Relaxed structures from a DFT study of gaseous TiCp2Me; name: bis(cyclopentadienyl)(methyl)titanium

They can include metastable forms and fragments. An ion may have rearranged or come apart. Learned potentials proposed many of the starting structures.

The neutral form of TiCp2Me (11 C, 13 H and 1 Ti atoms, doublet), relaxed in ωB97X-D3(BJ):
25
pbc="F F F"
Ti 0.059 0.146 0.058
C 0.66 -0.548 2.213
C -0.726 -0.818 2.06
C -0.864 -1.806 1.056
C 0.43 -2.144 0.587
C 1.375 -1.366 1.299
H 1.098 0.168 2.905
H -1.538 -0.342 2.61
H -1.805 -2.212 0.684
H 0.657 -2.855 -0.207
H 2.456 -1.383 1.162
C 0.34 1.189 -2.056
C 0.386 -0.213 -2.248
C -0.887 -0.737 -1.897
C -1.713 0.341 -1.482
C -0.951 1.53 -1.585
H 1.168 1.882 -2.201
H 1.242 -0.788 -2.602
H -1.178 -1.786 -1.936
H -2.747 0.266 -1.146
H -1.283 2.529 -1.306
C 0.838 1.989 0.867
H 0.268 2.265 1.774
H 0.83 2.86 0.193
H 1.883 1.833 1.196

The cation of TiCp2Me (11 C, 13 H and 1 Ti atoms, charge +1, singlet), relaxed in ωB97X-D3(BJ):
25
pbc="F F F"
Ti 0.137 0.131 0.039
C 0.859 -0.583 2.14
C -0.557 -0.598 2.134
C -0.98 -1.539 1.158
C 0.183 -2.124 0.58
C 1.315 -1.522 1.175
H 1.49 0.045 2.767
H -1.204 0.023 2.753
H -2.012 -1.797 0.919
H 0.201 -2.904 -0.179
H 2.358 -1.74 0.936
C 0.438 1.232 -1.972
C 0.603 -0.16 -2.216
C -0.632 -0.797 -1.956
C -1.555 0.192 -1.52
C -0.9 1.452 -1.558
H 1.207 1.999 -2.081
H 1.52 -0.651 -2.546
H -0.842 -1.86 -2.064
H -2.596 0.019 -1.243
H -1.349 2.414 -1.316
C 0.397 1.976 0.925
H 0.303 2.107 2.01
H 0.129 2.906 0.413
H 1.487 1.779 0.704

The anion of TiCp2Me (11 C, 13 H and 1 Ti atoms, charge -1, triplet), relaxed in ωB97X-D3(BJ):
25
pbc="F F F"
Ti 0.043 0.107 0.034
C 0.682 -0.592 2.277
C -0.705 -0.848 2.13
C -0.853 -1.814 1.095
C 0.442 -2.154 0.619
C 1.397 -1.4 1.358
H 1.122 0.144 2.949
H -1.51 -0.371 2.69
H -1.798 -2.212 0.72
H 0.665 -2.858 -0.184
H 2.48 -1.419 1.226
C 0.314 1.193 -2.096
C 0.35 -0.202 -2.336
C -0.926 -0.732 -2.004
C -1.75 0.335 -1.557
C -0.984 1.526 -1.614
H 1.149 1.886 -2.209
H 1.208 -0.773 -2.695
H -1.21 -1.785 -2.043
H -2.783 0.249 -1.215
H -1.312 2.516 -1.297
C 0.877 2.033 0.908
H 0.32 2.353 1.816
H 0.845 2.892 0.206
H 1.939 1.926 1.221
